Relaxed structures: amorphous SiO2/HfO2 with an oxide layer of 75% Y and 25% Ag

Each slab has the added oxide between SiO2 below and HfO2 above. Learned potentials melted, quenched and relaxed it. DFT then relaxed only its middle, for up to 12 steps.

A slab (Ag2Hf24O106Si24Y6), relaxed in r2SCAN:
162
Lattice="10.5 0 0 0 10.5 0 0 0 29" pbc="T T F"
O 8.546 9.016 5.158
O 9.991 1.163 5.355
O 8.214 6.169 5.388
O 1.482 3.083 5.784
O 9.409 3.753 5.801
Si 7.879 7.685 5.922
Si 9.007 10.452 5.91
O 6.736 4.058 5.984
O 7.59 0.715 6.127
Si 10.462 2.546 6.144
O 2.165 5.665 6.067
O 6.249 7.796 6.077
Si 8.198 4.75 6.231
O 4.088 3.887 6.404
O 3.49 7.952 6.371
Si 2.477 4.132 6.552
O 5.176 10.099 6.593
Si 4.969 8.501 6.815
Si 5.566 3.624 7.032
Si 2.273 7.023 6.965
O 0.841 7.789 7.014
Si 6.334 0.602 7.145
O 9.816 9.944 7.235
O 5.664 2.043 7.345
O 8.616 7.689 7.359
O 10.492 2.224 7.727
Si 10.016 8.405 7.736
O 8.33 4.993 7.848
O 2.137 4.033 8.137
O 5.89 4.426 8.431
O 4.992 8.235 8.404
O 6.987 0.029 8.51
O 2.608 6.528 8.49
Si 0.418 1.512 9.125
Si 7.31 4.896 9.112
O 1.811 0.636 9.176
O 4.443 0.479 9.319
Si 3.746 7.528 9.3
O 10.474 8.547 9.283
O 9.71 0.589 9.683
Si 1.689 4.066 9.683
O 7.32 6.391 9.72
Si 5.972 0.191 9.828
O 2.939 8.855 9.89
Si 3.052 10.472 9.984
O 0.735 2.79 10.082
O 0.816 5.351 10.135
O 7.61 3.873 10.352
Si 9.821 9.591 10.377
O 3.068 3.925 10.511
O 8.406 8.764 10.524
O 6.458 1.493 10.632
O 4.254 6.737 10.569
O 5.801 9.445 10.84
Si 8.038 7.233 10.886
Si 6.744 2.882 11.363
Si 0.401 6.08 11.532
O 9.247 6.308 11.494
O 3.148 0.334 11.586
O 5.351 3.635 11.772
O 10.483 9.892 11.78
Si 3.777 3.919 11.947
O 1.23 7.373 11.859
O 6.979 7.41 12.095
Y 3.278 7.335 12.338
Si 6.248 8.893 12.302
O 7.633 2.676 12.682
O 3.055 2.663 12.796
O 0.484 5.01 12.751
O 3.349 5.186 12.853
Si 3.244 1.042 13.049
O 7.223 9.906 13.027
Y 8.975 4.265 13.231
O 4.986 8.417 13.228
Y 10.318 0.672 13.472
O 10.347 2.805 13.94
O 2.004 0.54 13.987
O 4.501 0.743 14.027
Y 1.703 3.963 14.331
Ag 6.438 6.959 14.375
Y 6.775 0.383 14.844
O 8.084 5.526 14.86
O 9.047 0.13 15.055
O 2.628 7.939 15.104
O 3.855 3.949 15.24
Ag 3.997 6.093 15.355
O 1.102 5.771 15.693
Y 3.345 10.031 15.662
O 0.038 8.28 15.851
O 5.515 9.426 15.921
Si 1.344 7.381 15.959
O 6.226 2.111 16.229
O 1.235 3.332 16.546
Hf 4.447 2.908 16.751
Hf 8.149 5.692 16.781
Hf 9.774 9.969 16.841
O 1.163 0.162 16.863
O 3.425 1.262 17.232
O 7.631 10.374 17.171
O 7.921 3.871 17.519
O 1.914 7.164 17.538
O 7.365 7.397 17.492
Hf 1.284 5.051 17.74
O 9.523 1.448 17.832
O 3.223 4.337 17.814
Hf 6.162 9.154 17.826
Hf 0.988 1.909 17.886
Hf 7.263 1.757 17.967
O 9.75 5.869 17.952
O 4.107 9.075 18.08
O 5.429 3.308 18.522
O 9.874 8.828 18.504
O 5.671 0.549 18.732
O 0.328 3.694 18.938
O 4.795 6.464 19.029
Hf 3.673 0.404 19.195
Hf 3.121 7.599 19.156
Hf 8.905 4.061 19.333
Hf 8.611 7.635 19.274
Hf 4.279 4.637 19.438
O 2.314 1.896 19.54
O 2.284 5.745 19.706
O 7.234 8.966 19.67
O 7.754 2.471 19.777
O 7.824 5.719 19.765
O 2.401 9.38 19.804
O 3.58 0.534 21.381
O 8.832 0.536 21.39
O 3.579 4.038 21.383
O 8.829 4.039 21.39
O 3.581 7.536 21.382
O 8.832 7.535 21.389
O 1.052 0.541 21.581
O 6.304 0.543 21.581
O 1.051 4.04 21.578
O 6.303 4.042 21.581
O 1.053 7.54 21.58
O 6.305 7.542 21.583
Hf 2.167 2.292 21.866
Hf 7.418 2.292 21.873
Hf 2.167 5.79 21.866
Hf 7.419 5.791 21.875
Hf 2.168 9.29 21.867
Hf 7.42 9.291 21.874
Hf 4.831 0.539 22.967
Hf 10.084 0.54 22.973
Hf 4.832 4.04 22.967
Hf 10.084 4.04 22.972
Hf 4.832 7.54 22.968
Hf 10.084 7.54 22.972
O 3.537 2.289 23.337
O 8.788 2.292 23.346
O 3.539 5.792 23.338
O 8.789 5.792 23.348
O 3.538 9.288 23.339
O 8.79 9.288 23.347
O 0.73 2.291 23.394
O 5.978 2.291 23.395
O 0.732 5.789 23.393
O 5.979 5.79 23.395
O 0.731 9.291 23.393
O 5.978 9.293 23.394

A slab (Ag2Hf24O106Si24Y6), relaxed in r2SCAN:
162
Lattice="10.5 0 0 0 10.5 0 0 0 29" pbc="T T F"
O 1.194 2.421 5.144
O 9.444 0.815 5.504
O 1.853 4.984 5.527
O 3.773 2.955 5.569
O 1.628 7.661 5.622
O 3.962 6.274 5.848
O 5.391 8.342 5.778
O 7.312 9.922 5.803
O 5.031 0.62 5.918
Si 2.246 3.444 5.862
O 1.341 10.381 5.923
Si 0.433 1.247 5.966
O 9.752 8.802 6.093
Si 2.404 6.354 6.217
O 6.418 5.698 6.349
Si 0.856 8.887 6.36
Si 5.823 9.786 6.392
Si 8.786 10.09 6.355
Si 4.861 2.137 6.476
O 6.269 3.005 6.488
Si 5.295 6.881 6.492
Si 6.443 4.4 7.341
O 0.125 1.775 7.469
O 2.088 3.343 7.461
O 2.34 6.485 7.846
O 4.353 1.982 8.028
O 1.108 8.76 7.958
O 5.719 9.681 8.02
O 8.699 10.322 7.971
O 5.27 7.155 8.094
O 5.158 4.375 8.337
Si 0.986 2.712 8.449
O 7.704 4.504 8.372
Si 1.553 7.498 8.86
Si 5.941 8.342 8.949
O 0.121 3.906 9.097
Si 4.573 3.096 9.155
O 7.517 8.302 9.29
Si 8.278 9.763 9.429
O 0.38 6.603 9.512
O 1.451 1.654 9.573
O 3.234 3.665 9.844
Si 7.84 4.319 10.021
O 7.221 0.276 10.116
O 2.488 8.056 10.079
O 8.039 2.725 10.204
Si 0.14 5.137 10.155
O 5.03 8.707 10.209
O 5.447 2.319 10.278
O 9.553 9.573 10.395
O 9.093 5.14 10.649
Si 6.888 1.719 10.739
O 3.098 0.048 10.769
Si 3.586 8.987 10.833
O 6.517 4.714 10.917
Si 1.869 1.078 11
O 1.349 4.827 11.23
Si 2.67 3.886 11.337
O 0.716 0.394 11.886
O 2.236 2.407 11.918
O 5.218 6.641 11.943
Si 9.983 9.802 11.949
O 3.972 4.361 12.191
Si 5.516 5.074 12.152
O 6.898 1.654 12.351
O 3.875 8.775 12.434
O 10.491 8.487 12.685
O 8.749 10.38 12.843
O 9.439 2.403 13.017
Si 4.663 7.51 13.224
Si 8.245 1.401 13.276
Ag 3.897 0.252 13.534
O 5.964 4.762 13.666
O 3.525 6.753 14.035
Y 0.793 2.215 14.17
O 5.892 7.869 14.209
O 1.655 4.28 14.397
O 3.01 1.866 14.694
Y 3.758 4.319 14.718
O 9.278 6.562 14.744
Hf 10.254 8.334 14.69
O 7.739 1.402 14.836
O 0.433 10.489 15.029
Y 7.172 6.171 15.06
O 1.202 7.419 15.563
Ag 6.483 10.04 15.575
O 10.035 3.148 15.74
Y 0.37 5.22 15.769
O 4.224 9.897 15.801
Y 3.305 7.9 16.096
O 3.939 5.807 16.342
O 9.151 9.021 16.277
Hf 8.248 2.525 16.446
Hf 3.336 1.029 16.524
O 7.531 4.407 16.471
O 3.914 3.136 16.745
Hf 0.134 10.462 17.011
O 7.354 6.854 17.066
O 1.999 9.57 17.248
O 1.562 1.593 17.472
O 9.291 1.267 17.765
O 6.747 2.071 17.751
O 1.514 5.192 17.792
O 6.724 9.335 17.856
Hf 3.685 4.694 17.964
Hf 8.388 8.258 18.055
Hf 7.415 5.249 18.392
O 3.987 0.884 18.514
O 5.471 5.156 18.489
O 10.289 9.104 18.548
O 9.184 4.019 18.641
O 3.734 8.26 18.701
O 9.171 6.499 18.819
Hf 1.786 8.819 19.158
Hf 2.28 1.944 19.324
Hf 5.548 2.038 19.296
Hf 0.232 5.335 19.351
Hf 5.535 8.899 19.357
O 3.799 3.24 19.498
Y 8.905 2.213 19.702
O 6.769 7.409 19.752
O 1.054 3.464 19.918
O 1.315 7.019 19.903
O 1.618 0.156 19.964
O 6.367 0.265 19.982
O 6.964 3.444 19.958
O 5.213 1.882 21.566
O 10.463 1.883 21.564
O 5.211 5.385 21.564
O 10.461 5.385 21.563
O 5.211 8.883 21.563
O 10.462 8.886 21.562
O 2.49 1.876 21.76
O 7.74 1.878 21.761
O 2.49 5.375 21.76
O 7.74 5.376 21.762
O 2.49 8.876 21.76
O 7.74 8.876 21.759
Hf 1.377 0.127 22.049
Hf 6.627 0.126 22.048
Hf 1.377 3.626 22.048
Hf 6.627 3.628 22.049
Hf 1.378 7.127 22.046
Hf 6.627 7.127 22.048
Hf 9.214 1.877 23.15
Hf 3.962 5.376 23.149
Hf 9.214 5.376 23.148
Hf 3.963 8.875 23.148
Hf 9.213 8.876 23.149
Hf 3.963 1.875 23.15
O 0.009 0.131 23.522
O 5.259 0.128 23.52
O 0.009 3.632 23.518
O 5.258 3.631 23.521
O 0.009 7.131 23.519
O 5.258 7.131 23.521
O 2.818 0.125 23.574
O 8.068 0.126 23.573
O 2.817 3.625 23.575
O 8.068 3.626 23.577
O 2.818 7.125 23.572
O 8.069 7.126 23.574

A slab (Ag2Hf24O106Si24Y6), relaxed in r2SCAN:
162
Lattice="10.5 0 0 0 10.5 0 0 0 29" pbc="T T F"
O 4.05 3.231 5.21
O 6.595 4.036 5.282
O 1.349 4.02 5.462
O 7.47 6.649 5.473
O 6.12 1.372 5.619
O 5.039 7.69 5.628
O 3.249 5.728 5.693
Si 5.555 2.891 5.795
O 6.96 9.418 5.83
Si 2.902 4.169 5.942
O 9.084 4.483 5.881
Si 7.578 5.099 6.047
Si 6.583 7.89 6.109
O 8.576 0.774 6.301
Si 0.034 3.964 6.447
Si 3.808 7.034 6.457
Si 7.029 0.372 6.556
O 2.605 8.134 6.566
O 0.008 2.388 6.835
O 0.534 10.145 6.799
Si 9.966 0.881 7.111
O 5.448 2.96 7.401
O 2.979 3.756 7.534
Si 1.488 8.949 7.452
O 0.316 5.029 7.638
O 6.995 5.216 7.582
O 6.71 7.757 7.734
O 4.504 6.445 7.831
O 0.514 7.755 8.008
O 6.599 0.377 8.18
Si 6.077 6.374 8.3
Si 4.164 3.02 8.358
O 2.411 9.719 8.538
O 9.461 0.794 8.641
Si 0.559 6.25 8.649
O 3.743 1.508 8.766
Si 7.874 1.025 9.208
O 7.793 2.614 9.438
Si 3.2 0.19 9.516
O 4.477 3.872 9.649
O 1.826 6.135 9.666
O 9.739 6.337 9.714
O 6.173 5.969 9.861
O 4.547 10.002 10.072
Y 8.365 4.339 10.525
Si 5.117 4.943 10.627
O 2.159 0.277 10.749
O 7.694 0.284 10.658
O 0.314 8.703 10.654
O 8.222 8.256 10.805
Si 9.681 7.564 10.908
Si 2.295 5.697 11.218
O 3.937 5.767 11.277
O 6.208 4.114 11.5
O 1.701 4.28 11.533
Si 0.905 10.023 11.478
Si 7.577 9.479 11.66
Si 4.603 9.696 11.652
O 10.363 0.647 11.758
O 9.373 3.457 12.028
O 3.632 8.474 11.969
O 6.05 9.108 11.987
O 9.71 6.773 12.289
O 1.873 6.734 12.434
O 4.283 0.502 12.528
Y 8.788 1.488 12.855
O 1.38 9.301 12.899
O 6.66 1.825 13.001
Si 6.048 3.289 12.976
Si 2.511 8.107 13.054
O 8.121 9.844 13.134
O 4.456 3.132 13.186
Y 0.782 3.484 13.287
Si 3.814 1.665 13.607
O 2.232 1.876 13.644
O 6.957 4.308 13.804
Hf 9.918 6.696 14.318
O 9.905 2.065 14.598
O 5.43 6.36 14.555
O 2.981 8.092 14.567
O 0.229 5.017 14.745
Si 6.762 5.54 14.848
O 8.069 6.489 14.776
Y 6.248 10.414 14.813
Ag 1.286 0.187 14.856
O 4.449 1.111 14.978
O 2.962 5.373 15.537
O 0.249 7.748 15.737
Hf 4.018 6.889 15.856
O 7.364 1.403 16.043
O 5.636 8.793 16.043
O 6.669 4.756 16.236
Hf 9.43 1.722 16.468
O 10.492 0.017 16.675
Ag 2.96 1.571 16.652
Y 1.313 4.992 16.881
O 10.414 3.26 17.232
Hf 1.015 8.806 17.268
O 2.401 7.15 17.531
O 2.652 3.475 17.632
O 2.584 9.982 17.583
O 8.02 3.234 17.923
O 4.972 6.262 17.925
O 7.761 6.766 17.918
O 7.959 10.382 17.862
Y 6.476 8.641 18.015
Hf 6.713 1.607 18.102
Hf 6.63 5.013 18.119
O 5.179 0.411 18.31
O 5.484 3.32 18.675
O 10.234 8.56 18.789
O 10.401 5.362 18.88
O 10.152 1.555 19.197
Hf 9.528 3.491 19.185
Hf 3.578 3.294 19.294
Hf 3.509 6.972 19.284
Hf 3.587 10.186 19.3
Hf 9.098 6.859 19.376
O 4.825 8.508 19.373
Hf 9.167 10.355 19.422
O 2.797 1.528 19.85
O 7.92 5.042 19.829
O 2.817 5.095 19.834
O 7.628 1.384 19.878
O 2.36 8.557 19.875
O 7.909 8.577 19.898
O 3.784 3.303 21.498
O 9.033 3.304 21.493
O 3.781 6.801 21.491
O 9.031 6.803 21.486
O 3.786 10.307 21.497
O 9.035 10.308 21.491
O 1.254 3.304 21.692
O 6.503 3.301 21.69
O 1.25 6.804 21.681
O 6.501 6.803 21.68
O 1.256 10.306 21.691
O 6.503 10.302 21.688
Hf 2.37 1.556 21.982
Hf 7.619 1.553 21.975
Hf 2.367 5.056 21.976
Hf 7.617 5.053 21.969
Hf 2.367 8.553 21.973
Hf 7.617 8.553 21.968
Hf 5.031 3.302 23.083
Hf 10.279 3.304 23.081
Hf 5.03 6.801 23.076
Hf 10.278 6.803 23.073
Hf 5.032 10.3 23.082
Hf 10.281 10.303 23.078
O 8.98 5.059 23.449
O 3.733 8.552 23.448
O 8.982 8.554 23.443
O 0.924 1.554 23.505
O 3.733 1.556 23.462
O 6.176 1.55 23.502
O 8.982 1.556 23.453
O 0.923 5.056 23.499
O 3.732 5.056 23.453
O 6.175 5.054 23.497
O 6.177 8.549 23.498
O 0.925 8.55 23.498

A slab (Ag2Hf24O106Si24Y6), relaxed in r2SCAN:
162
Lattice="10.5 0 0 0 10.5 0 0 0 29" pbc="T T F"
O 5.556 5.339 5.276
O 2.915 6.08 5.303
O 3.831 10.454 5.315
O 4.749 7.971 5.396
O 6.627 9.704 5.419
O 1.243 9.675 5.55
O 7.293 3.114 5.828
Si 4.431 6.442 5.781
O 9.223 9.119 5.818
O 1.045 4.351 5.937
O 0.517 7.113 5.935
Si 5.069 9.499 5.855
Si 2.395 0.167 6.113
O 1.891 1.73 6.168
O 9.864 2.401 6.239
Si 1.555 5.878 6.192
Si 6.113 4.17 6.274
Si 0.204 8.68 6.327
Si 7.862 9.688 6.496
Si 0.844 2.901 6.673
O 4.822 3.277 6.747
Si 8.362 2.306 6.805
O 8.015 0.734 6.985
O 4.457 6.346 7.395
O 5.171 9.845 7.454
O 6.718 4.893 7.613
O 2.683 10.059 7.6
O 7.599 8.615 7.711
O 1.917 5.953 7.773
O 0.293 8.938 7.934
Si 4.509 2.993 8.326
O 8.348 3.036 8.276
O 0.941 3.118 8.286
Si 4.021 10.445 8.436
O 3.85 1.557 8.525
Si 3.371 5.82 8.458
Si 7.117 3.914 8.857
O 3.652 4.265 8.876
O 5.899 2.884 9.118
Si 7.421 8.543 9.293
O 6.428 7.291 9.546
Si 10.477 8.692 9.498
Si 0.524 3.597 9.746
O 9.919 4.852 9.697
O 3.741 6.775 9.755
O 8.929 8.355 9.864
O 3.807 9.753 9.866
O 0.755 7.333 9.983
O 6.745 9.84 10.008
O 0.422 10.064 10.218
O 7.394 4.479 10.351
O 1.606 4.663 10.472
Si 0.44 5.853 10.515
Si 5.147 7.098 10.533
O 0.183 2.273 10.604
Si 0.782 0.845 11.149
O 2.39 1.039 11.188
O 5.446 5.798 11.419
Si 3.452 10.319 11.393
Si 6.101 9.781 11.518
O 5.281 8.329 11.6
O 4.938 0.394 11.799
Si 6.819 5.042 11.772
O 0.088 5.99 12.095
O 8.025 5.927 12.45
O 2.896 9.277 12.466
O 0.191 0.55 12.598
O 7.222 9.914 12.611
O 6.332 4.046 12.955
Ag 2.031 5.81 13.081
Si 9.429 5.464 13.177
O 9.497 3.864 13.383
O 3.881 6.131 13.914
Y 7.756 2.64 14.075
Si 10.388 0.279 14.166
Y 3.73 8.392 14.254
O 8.878 0.822 14.397
Ag 1.105 3.377 14.459
Hf 4.792 4.465 14.547
O 9.827 6.239 14.501
Y 7.853 9.283 14.516
O 5.496 2.361 14.65
O 10.236 9.201 14.602
O 5.812 8.344 14.913
O 0.95 1.061 15.084
O 3.139 3.789 15.48
O 3.718 10.415 15.47
O 5.839 5.467 15.839
Hf 5.264 0.979 15.953
O 7.712 3.235 16.05
Y 10.298 7.441 16.149
O 2.238 8.084 16.082
O 8.139 7.817 16.21
O 7.076 0.116 16.255
Hf 6.307 7.253 16.535
Y 1.85 10.417 16.669
O 4.66 2.004 17.527
O 4.755 8.518 17.485
O 10.152 9.462 17.464
Y 2.967 3.508 17.644
O 9.305 5.256 17.628
O 9.641 1.976 17.706
Hf 8.424 0.197 17.805
Hf 8.225 3.544 17.837
O 3.784 5.632 17.896
Hf 2.951 7.516 17.893
O 1.867 1.555 18.146
O 0.998 6.901 18.206
O 6.436 6.902 18.603
O 7.339 1.669 18.685
O 6.517 4.034 18.843
O 2.126 9.178 18.764
O 7.389 9.45 18.883
O 1.286 4 18.954
Hf 10.411 5.468 19.229
Hf 0.354 2.144 19.271
Hf 5.54 2.086 19.348
Hf 5.23 5.495 19.321
Hf 0.25 8.87 19.321
Hf 5.594 8.884 19.327
O 4.74 0.213 19.748
O 9.848 0.219 19.751
O 4.189 3.639 19.796
O 9.399 3.682 19.822
O 4.165 7.321 19.856
O 9.607 7.276 19.883
O 0.261 1.976 21.465
O 5.511 1.976 21.463
O 0.263 5.476 21.467
O 5.512 5.478 21.465
O 0.265 8.971 21.47
O 5.513 8.974 21.466
O 2.985 1.984 21.659
O 8.234 1.975 21.657
O 2.983 5.487 21.661
O 8.235 5.479 21.661
O 2.985 8.982 21.66
O 8.236 8.976 21.66
Hf 4.1 0.232 21.947
Hf 9.351 0.227 21.948
Hf 4.1 3.735 21.947
Hf 9.35 3.727 21.948
Hf 4.102 7.233 21.949
Hf 9.354 7.228 21.952
Hf 1.514 1.982 23.049
Hf 6.762 1.975 23.048
Hf 6.765 5.477 23.05
Hf 6.766 8.976 23.05
Hf 1.514 5.483 23.053
Hf 1.517 8.98 23.054
O 0.219 0.232 23.422
O 5.467 0.23 23.422
O 0.218 3.733 23.423
O 5.468 3.731 23.421
O 0.223 7.227 23.428
O 5.473 7.228 23.423
O 2.66 0.234 23.472
O 7.91 0.226 23.472
O 2.661 3.734 23.473
O 7.91 3.725 23.471
O 2.666 7.235 23.48
O 7.915 7.228 23.478

A slab (Ag2Hf24O106Si24Y6), relaxed in r2SCAN:
162
Lattice="10.5 0 0 0 10.5 0 0 0 29" pbc="T T F"
O 7.792 6.409 5.471
O 9.318 0.576 5.585
O 6.5 4.325 5.624
O 5.131 6.697 5.579
O 0.735 9.336 5.609
O 4.4 3.028 5.661
O 9.634 3.344 5.755
O 1.735 3.892 5.846
O 7.236 1.981 5.91
O 2.828 7.731 5.868
Si 6.416 5.857 6.046
O 10.344 5.91 5.962
Si 8.843 1.992 6.245
Si 5.953 2.95 6.226
O 9.013 8.357 6.225
Si 9.833 9.723 6.321
Si 0.259 4.372 6.366
Si 9.035 6.769 6.427
Si 2.049 9.017 6.466
Si 3.193 3.701 6.574
O 2.794 10.474 6.574
Si 3.943 6.858 6.682
O 3.531 5.275 7.056
O 3.059 2.506 7.697
O 6.294 5.914 7.675
O 9.304 1.963 7.814
O 5.747 2.725 7.815
Si 2.815 0.906 7.926
O 4.352 7.884 7.918
O 1.593 8.544 7.949
O 9.842 10.011 7.921
O 0.318 4.396 7.993
O 8.743 6.346 7.999
Si 10.226 0.905 8.648
O 1.346 0.961 8.617
O 3.918 0.04 8.812
Si 7.461 5.685 8.777
O 7.516 4.09 9.094
Si 4.264 8.948 9.224
Si 6.261 3.074 9.305
O 1.697 6.182 9.287
Si 1.642 7.794 9.35
Si 0.649 4.944 9.453
O 6.707 1.656 9.954
O 0.273 8.185 10.082
O 2.946 8.415 10.097
O 9.91 0.969 10.243
O 1.29 3.695 10.215
O 7.402 6.427 10.21
O 5.487 8.905 10.238
O 5.173 3.822 10.287
O 9.856 5.418 10.321
Si 8.659 6.054 11.191
Si 7.117 1.258 11.459
O 8.081 10.417 11.637
Si 9.677 0.358 11.72
Si 1.742 3.415 11.75
Si 0.103 8.02 11.684
Si 4.664 4.253 11.781
O 2.248 1.917 11.886
O 3.04 4.491 11.889
O 9.108 7.446 11.903
O 7.842 2.484 12.143
O 0.158 9.607 12.12
O 5.789 0.704 12.271
O 8.145 5.068 12.339
O 5.249 5.664 12.377
O 1.254 7.21 12.374
Y 5.902 8.865 12.355
O 0.527 3.881 12.729
Y 2.481 10.481 12.724
O 5.046 3.111 12.837
O 10.035 1.293 12.982
O 3.904 8.732 13.074
Y 3.054 6.547 13.292
Hf 9.206 3.345 13.361
Si 5.267 1.679 13.567
Hf 6.804 5.689 13.897
O 6.952 7.621 13.951
O 3.956 0.931 14.111
O 6.42 1.789 14.639
O 1.626 10.253 14.688
O 8.287 4.665 14.787
O 2.802 4.875 14.854
Hf 10.289 0.562 15.084
O 9.473 2.447 15.1
O 2.547 7.553 15.089
O 5.41 5.237 15.17
O 8.901 9.725 15.151
O 5.446 9.457 15.373
Hf 3.426 9.264 15.573
Si 4.066 4.646 15.86
Hf 7.282 8.809 15.908
O 4.298 3.132 16.401
Y 5.506 1.159 16.517
Ag 2.216 2.336 16.5
Y 1.557 6.222 16.529
Y 8.693 3.743 16.754
O 0.307 1.25 16.893
O 3.541 0.216 17.031
O 7.374 7.181 16.996
O 3.662 5.587 17.12
O 0.258 4.421 17.171
O 0.373 7.961 17.172
O 3.593 8.272 17.437
O 7.133 10.143 17.373
O 7.218 2.321 17.514
Ag 5.199 3.347 18.733
O 8.751 5.149 18.696
O 1.823 5.853 18.808
Hf 3.841 6.675 18.849
O 5.395 0.923 18.92
Hf 7.526 0.936 18.897
Hf 0.342 1.421 18.881
Hf 7.412 6.548 18.879
Hf 0.224 8.771 18.862
Hf 3.652 9.805 18.862
O 9.418 10.426 18.924
O 5.596 5.565 18.985
O 1.695 10.471 19.042
Hf 0.316 4.718 19.145
O 9.118 2.532 19.382
O 1.514 3.036 19.392
O 5.165 8.216 19.446
O 8.971 7.851 19.475
O 2.212 8.182 19.522
O 0.207 1.384 21.077
O 3.705 1.385 21.076
O 7.206 1.386 21.078
O 0.207 6.636 21.069
O 3.708 6.637 21.068
O 7.209 6.637 21.07
O 0.208 3.911 21.267
O 3.704 3.911 21.264
O 7.206 3.913 21.266
O 0.207 9.163 21.266
O 3.712 9.164 21.265
O 7.21 9.166 21.263
Hf 1.959 8.048 21.549
Hf 5.46 8.048 21.549
Hf 1.956 2.794 21.559
Hf 5.455 2.797 21.556
Hf 8.956 2.796 21.558
Hf 8.958 8.048 21.552
Hf 0.208 0.131 22.66
Hf 3.71 0.132 22.659
Hf 7.209 0.132 22.66
Hf 0.208 5.384 22.654
Hf 3.706 5.384 22.652
Hf 7.207 5.385 22.654
O 1.955 1.425 23.035
O 5.453 1.429 23.032
O 8.959 1.427 23.032
O 1.956 6.677 23.021
O 5.457 6.68 23.024
O 8.96 6.678 23.026
O 1.958 4.235 23.083
O 5.455 4.239 23.078
O 8.956 4.237 23.081
O 1.96 9.482 23.079
O 5.462 9.485 23.081
O 8.956 9.483 23.084

A slab (Ag2Hf24O106Si24Y6), relaxed in r2SCAN:
162
Lattice="10.5 0 0 0 10.5 0 0 0 29" pbc="T T F"
O 3.676 7.601 5.204
O 3.082 10.198 5.337
O 5.307 5.463 5.419
O 2.122 2.226 5.5
O 2.661 4.949 5.494
O 0.123 4.007 5.695
O 5.762 9.239 5.71
Si 3.829 6.07 5.801
O 0.396 0.261 5.928
O 7.292 7.121 5.944
Si 4.127 9.036 5.883
O 7.866 4.524 5.952
O 8.358 9.813 6.007
Si 1.979 0.696 6.076
O 8.884 2.026 6.053
Si 1.704 3.715 6.057
Si 6.698 5.622 6.3
Si 9.169 3.607 6.378
Si 7.172 8.71 6.376
Si 9.377 0.523 6.506
O 3.804 6.419 7.384
O 4.008 9.13 7.499
O 2.336 0.606 7.671
O 1.901 3.538 7.66
O 6.119 5.39 7.851
O 9.402 3.874 7.963
O 7.287 8.563 8.01
O 9.405 0.626 8.133
O 8.967 6.445 8.246
Si 3.455 10.267 8.495
Si 4.685 5.792 8.575
Si 9.754 5.168 8.868
O 0.86 5.498 8.92
Si 8.414 7.812 8.921
O 4.608 0.813 9.017
Si 2.042 4.351 9.049
O 3.616 4.741 9.251
O 9.58 8.821 9.289
Si 9.752 10.421 9.527
O 5.043 6.913 9.669
O 2.957 9.322 9.73
O 0.78 0.041 10.008
O 7.615 7.364 10.267
Si 5.383 1.108 10.435
O 6.211 2.538 10.39
O 1.653 3.45 10.36
O 9.341 5.055 10.431
O 8.864 0.543 10.7
Si 1.694 9.406 10.728
O 6.409 10.342 10.653
Si 6.206 6.749 10.797
O 6.425 5.131 10.868
O 0.901 8.126 11.256
Si 6.507 3.673 11.521
O 4.383 1.14 11.694
Si 7.698 10.458 11.69
Si 1.359 3.204 11.922
Si 9.244 4.798 12.01
O 8.099 3.632 12.148
Ag 4.554 9.232 12.102
O 2.337 10.075 12.097
O 0.815 1.707 12.222
O 5.661 7.366 12.158
O 8.21 9.077 12.329
O 0.168 4.175 12.527
O 7.287 1.004 12.808
Y 9.954 8.088 12.812
O 5.699 3.482 12.875
O 2.523 3.554 12.981
Si 1.392 0.448 13.072
O 8.987 6.004 13.064
Y 4.163 2.11 13.598
O 0.3 9.945 13.696
Ag 6.405 7.655 14.062
Y 7.682 2.52 14.157
O 2.171 1.02 14.381
Y 1.459 4.217 14.904
O 0.934 6.346 14.945
O 5.756 1.987 15.088
O 9.115 1.013 15.281
O 6.986 4.34 15.451
Y 8.49 5.781 15.538
O 9.975 3.732 15.646
O 3.413 3.43 15.719
Y 0.656 0.149 15.856
Si 1.158 7.498 16.042
O 7.143 7.496 15.996
O 10.322 8.474 16.011
O 2.552 8.31 16.09
Hf 5.405 3.45 16.324
O 6.866 10.369 16.397
Si 8.208 0.692 16.558
O 1.21 1.906 17.388
O 8.135 2.095 17.44
Hf 6.514 8.711 17.502
O 4.402 4.759 17.641
O 8.792 5.07 17.596
O 0.951 7.037 17.616
O 9.064 10.288 17.634
Hf 9.969 3.364 17.719
O 1.29 4.458 17.671
O 4.66 9.908 17.726
O 4.772 2.2 17.777
O 1.306 9.746 17.908
Hf 2.936 3.197 17.981
Hf 3.198 8.614 18.101
O 5.051 7.456 18.155
Hf 10.029 8.518 18.295
O 8.112 7.732 18.419
Hf 1.207 0.724 19.311
Hf 4.878 0.782 19.26
O 10.003 1.914 19.327
Hf 1.257 5.802 19.295
Hf 4.659 5.822 19.262
Hf 8.173 0.903 19.417
O 2.94 1.796 19.439
Hf 8.422 5.93 19.353
O 2.902 7.025 19.374
O 6.672 9.836 19.477
O 6.535 1.875 19.726
O 2.983 4.478 19.74
O 10.03 4.517 19.716
O 6.559 5.159 19.669
O 10.172 7.077 19.722
O 3.071 9.792 19.788
O 10.071 9.829 19.851
O 1.301 0.456 21.428
O 4.801 0.459 21.422
O 8.292 0.458 21.425
O 1.303 5.708 21.432
O 4.806 5.71 21.434
O 8.294 5.709 21.436
O 1.306 3.179 21.621
O 4.802 3.182 21.626
O 8.301 3.182 21.624
O 1.304 8.429 21.624
O 4.807 8.428 21.627
O 8.303 8.428 21.624
Hf 3.054 4.295 21.915
Hf 6.552 4.299 21.918
Hf 10.054 4.295 21.913
Hf 3.056 9.543 21.908
Hf 6.554 9.545 21.908
Hf 10.053 9.544 21.909
Hf 1.303 1.706 23.011
Hf 4.802 1.704 23.011
Hf 8.3 1.708 23.01
Hf 1.305 6.958 23.016
Hf 4.806 6.958 23.021
Hf 8.303 6.959 23.02
O 3.056 0.409 23.381
O 6.549 0.412 23.382
O 10.046 0.411 23.381
O 3.051 2.851 23.44
O 6.552 2.854 23.44
O 10.054 2.852 23.433
O 3.054 5.661 23.39
O 6.551 5.662 23.398
O 10.055 5.662 23.388
O 3.055 8.103 23.438
O 6.556 8.107 23.442
O 10.054 8.104 23.438
